Relaxed point defects in SrNi4O8 (R-3m)

Each is one defect in a periodic cell, named by the atoms that it adds and removes. Nearby atoms may have rearranged, and its site needn't be the most stable one. Unless it was free, the lattice is the bulk crystal's, which may come from another functional.

One interstitial O atom (Ni16O33Sr4), relaxed in r2SCAN+U with the lattice free:
53
Lattice="-8.487 -1.6502 -5.9747 -11.3189 6.5722 -11.9372 14.1465 -8.2249 5.9654" pbc="T T T"
Sr -19.759 4.921 -17.879
Ni -14.177 3.279 -14.88
O -12.852 2.417 -13.92
O -14.159 4.912 -13.906
Sr -8.522 1.641 -11.95
O -11.336 3.059 -11.354
O -8.455 3.17 -9.956
O -4.231 -4.037 -9.865
O -5.634 -1.75 -9.906
O -9.794 0.837 -9.927
O -7.151 0.87 -9.928
Ni -9.843 2.421 -8.952
Ni -7.063 -2.456 -8.918
Ni -1.439 -2.468 -8.864
Ni -4.24 -2.443 -8.875
Ni -8.474 -0.023 -8.93
Ni -5.664 0.003 -8.915
Ni -2.851 -0.002 -8.888
Ni -7.078 2.448 -8.939
Ni -4.268 2.462 -8.915
O -8.404 1.58 -7.951
O -7.077 4.067 -7.96
O -5.658 -3.16 -7.899
O -2.846 -3.186 -7.866
O -7.16 -0.876 -7.939
O -4.178 -0.866 -7.903
O -1.512 -0.883 -7.892
O -2.919 1.609 -7.916
O -5.682 1.759 -7.925
Sr 0.026 -6.58 -5.927
Sr -2.891 -1.619 -5.908
O 2.828 -5.016 -4.1
O -0.035 -5.05 -3.946
O -2.841 -4.916 -3.918
O -4.261 -2.433 -3.871
O -1.544 -2.422 -3.925
O 1.524 -2.377 -3.939
O -2.862 -0.119 -3.902
O -0.018 -0.015 -3.909
Ni 1.375 -5.791 -2.959
Ni -0.001 -3.287 -2.968
Ni 2.828 -8.229 -2.946
Ni 5.65 -3.291 -2.949
Ni 2.852 -3.225 -2.949
Ni -1.422 -0.829 -2.934
O 4.239 -4.155 -2.057
O 2.85 -6.46 -2.004
O 1.538 -4.171 -2.034
O 0.004 -1.542 -1.966
O -1.317 0.76 -1.956
O 7.155 -5.701 2.043
O 9.781 -5.736 2.047
O 8.499 -8.217 2.104
